Relaxed structures: K2CaH2Br2

In K2CaH2Br2, every Br atom was replaced by Cl or I. Each began in the structure of K2CaH2Br2, and the atoms and the lattice relaxed within its symmetry.

K2CaH2Cl2 (P4/mmm), held on the lattice of K2CaH2Br2, relaxed in PBE+D3(BJ) (ABINIT):
{"group": "P4/mmm", "cell": {"a": 4.506, "c": 9.67}, "sites": [["Ca", "1b", 0, 0, 0.5], ["Cl", "2g", 0, 0, 0.2188], ["H", "2e", 0, 0.5, 0.5], ["K", "2h", 0.5, 0.5, 0.2702]]}
